Relaxed structures: R3m BaTiO3(11-20) on F-43m BP(110)

2 cells of BaTiO3(11-20) on 3 of BP(110), with [1-102] along [1-1-2]; the film is strained by −1.9% and −2.2% in the plane and +1.3% along its normal. The learned potential PET-MAD placed the film on the substrate, for up to three pairs of terminations. DFT then relaxed up to 6 Å on each side of the interface, with the rest of the substrate held and the rest of the film rigid, and the same atoms of each slab alone.

The interface (42 B, 14 Ba, 42 O, 42 P and 14 Ti atoms), relaxed in r2SCAN+rVV10:
154
Lattice="3.201 4.527 0 -6.4021 4.527 0 0 0 56" pbc="T T F"
P 0 1.087 6.992
P -3.201 5.614 6.992
P 0 5.614 6.992
B -1.599 2.029 7.463
B -4.801 6.556 7.463
B -1.599 6.556 7.463
B 0 0.004 8.711
P -4.801 3.427 8.734
P -1.6 3.427 8.734
P 1.601 3.427 8.734
B -3.201 4.531 8.711
B 0 4.531 8.711
P 0.001 1.128 10.331
B -1.599 2.262 10.344
P -3.2 5.655 10.331
P 0.001 5.655 10.331
B -4.801 6.789 10.344
B -1.6 6.789 10.344
B 0 0 11.938
P -4.802 3.395 11.938
P -1.601 3.395 11.938
P 1.601 3.395 11.938
B -3.201 4.527 11.938
B 0 4.527 11.938
P 0 1.132 13.538
B -1.6 2.264 13.538
B 1.6 2.263 13.538
P -3.201 5.659 13.538
P 0 5.659 13.538
B -1.601 6.79 13.538
B 0 0 15.139
P -4.802 3.395 15.139
P -1.601 3.395 15.139
P 1.601 3.395 15.139
B -3.201 4.527 15.139
B 0 4.527 15.139
P 0 1.132 16.739
B -1.6 2.264 16.739
B 1.6 2.263 16.739
P -3.201 5.659 16.739
P 0 5.659 16.739
B -1.601 6.79 16.739
B 0 0 18.34
P -4.802 3.395 18.34
P -1.601 3.395 18.34
P 1.601 3.395 18.34
B -3.201 4.527 18.34
B 0 4.527 18.34
P 0 1.132 19.94
B -1.6 2.264 19.94
B 1.6 2.263 19.94
P -3.201 5.659 19.94
P 0 5.659 19.94
B -1.601 6.79 19.94
B 0 0 21.541
P -4.802 3.395 21.541
P -1.601 3.395 21.541
P 1.601 3.395 21.541
B -3.201 4.527 21.541
B 0 4.527 21.541
B -1.605 2.261 23.142
P -3.206 5.666 23.132
P -0.005 5.653 23.147
B -1.604 6.788 23.122
P 0.001 1.138 23.152
B 1.603 2.274 23.159
P -1.613 3.385 24.745
B -3.214 4.517 24.718
P -1.607 7.921 24.706
B 0.013 0.021 24.771
P 1.607 3.415 24.771
B -0.005 4.506 24.75
B -1.621 2.221 26.326
P -0.014 5.619 26.347
P -3.225 5.721 26.323
B -1.582 6.743 26.256
P 0.018 1.177 26.383
B 1.596 2.344 26.422
B -3.224 4.254 27.495
P -1.617 7.879 27.811
P -1.669 3.305 27.97
B -6.317 4.585 27.99
B -0.112 4.574 28.045
P 1.644 3.468 28.094
O -0.458 5.346 29.218
O 0.413 0.662 29.29
Ba -3.346 5.276 30.401
Ba -0.117 2.952 30.683
O -1.713 7.465 30.72
Ti -0.182 6.305 30.784
Ti -3.316 8.743 30.82
O 1.501 5.215 30.916
O -2.511 3.029 32.006
O -4.121 7.397 32.032
O -5.669 5.198 32.093
O -0.959 5.235 32.081
O -0.111 2.948 33.496
Ti -1.743 4.134 33.529
O -3.32 5.214 33.538
Ti -4.881 6.428 33.543
Ba -1.711 7.504 33.528
Ba 1.473 5.253 33.573
O -2.524 2.953 34.944
O -0.925 5.205 34.912
O -4.123 7.481 34.908
O -5.727 5.22 34.961
Ba -0.113 2.999 36.383
O 1.475 5.186 36.386
Ba -3.314 5.263 36.383
Ti -0.088 6.463 36.382
O -1.726 7.45 36.386
Ti -3.289 8.726 36.382
O -2.54 2.93 37.785
O -5.741 5.194 37.785
O -0.941 5.195 37.851
O -4.143 7.459 37.851
Ti -1.688 4.2 39.246
Ba 1.488 5.263 39.247
Ti -4.889 6.463 39.246
Ba -1.713 7.527 39.247
O -0.126 2.923 39.25
O -3.326 5.186 39.25
O -0.94 5.194 40.65
O -4.141 7.457 40.65
O -2.542 2.932 40.715
O -5.743 5.195 40.715
Ba -0.113 2.999 42.112
O 1.475 5.186 42.115
Ba -3.314 5.263 42.112
Ti -0.088 6.463 42.111
O -1.726 7.45 42.115
Ti -3.289 8.726 42.111
O -2.54 2.93 43.514
O -5.741 5.194 43.514
O -0.941 5.195 43.58
O -4.143 7.459 43.58
Ba 1.454 5.22 44.941
Ba -1.747 7.484 44.941
O -0.124 2.933 44.974
Ti -1.788 4.089 44.98
O -3.325 5.196 44.974
Ti -4.989 6.352 44.98
O -0.911 5.24 46.343
O -4.112 7.504 46.343
O -2.464 3.037 46.441
O -5.665 5.3 46.441
Ti -0.253 6.188 47.745
Ti -3.454 8.452 47.745
O 1.554 5.33 47.85
O -1.647 7.594 47.85
Ba -0.138 2.951 47.969
Ba -3.339 5.215 47.969
O -0.936 5.21 49.019
O -4.137 7.474 49.019

The strained slab of R3m BaTiO3(11-20) alone (14 Ba, 42 O and 14 Ti atoms), relaxed in r2SCAN+rVV10:
70
Lattice="3.201 4.527 0 -6.4021 4.527 0 0 0 33.6" pbc="T T F"
O -0.939 5.228 7.036
O -5.687 5.303 7.042
Ba -0.13 2.995 8.098
Ba -3.316 5.248 8.098
O 1.481 5.244 8.252
Ti -0.251 6.201 8.315
O -1.728 7.514 8.252
Ti -3.18 8.849 8.307
O -2.45 3.084 9.541
O -4.193 7.41 9.553
O -5.749 5.209 9.758
O -0.896 5.283 9.753
Ti -4.893 6.48 11.047
O -0.122 2.97 11.066
Ti -1.756 4.125 11.075
O -3.322 5.23 11.066
Ba 1.476 5.267 11.094
Ba -1.724 7.523 11.094
O -2.539 2.959 12.49
O -5.737 5.224 12.548
O -0.94 5.216 12.503
O -4.13 7.494 12.451
Ba -0.125 3.009 13.928
O 1.462 5.196 13.931
Ba -3.326 5.273 13.928
Ti -0.1 6.473 13.927
O -1.738 7.46 13.931
Ti -3.301 8.736 13.927
O -2.553 2.94 15.331
O -5.754 5.204 15.331
O -0.954 5.205 15.397
O -4.155 7.468 15.397
O -0.138 2.933 16.796
Ti -1.701 4.209 16.792
O -3.339 5.196 16.796
Ba 1.475 5.273 16.793
Ti -4.902 6.473 16.792
Ba -1.726 7.536 16.793
O -0.952 5.204 18.195
O -4.153 7.467 18.195
O -2.554 2.941 18.261
O -5.756 5.205 18.261
Ba -0.125 3.009 19.657
O 1.462 5.196 19.66
Ba -3.326 5.273 19.657
Ti -0.1 6.473 19.656
O -1.738 7.46 19.66
Ti -3.301 8.736 19.656
O -2.553 2.94 21.06
O -5.754 5.204 21.06
O -0.954 5.205 21.126
O -4.155 7.468 21.126
O -0.137 2.943 22.519
Ti -1.8 4.098 22.525
O -3.338 5.206 22.519
Ba 1.442 5.23 22.486
Ti -5.001 6.362 22.525
Ba -1.759 7.494 22.486
O -0.923 5.25 23.889
O -4.124 7.513 23.889
O -2.477 3.046 23.987
O -5.678 5.31 23.987
Ti -0.265 6.198 25.29
Ti -3.466 8.461 25.29
O 1.542 5.34 25.396
O -1.659 7.604 25.396
Ba -0.151 2.961 25.515
Ba -3.352 5.224 25.515
O -0.949 5.22 26.565
O -4.15 7.484 26.565
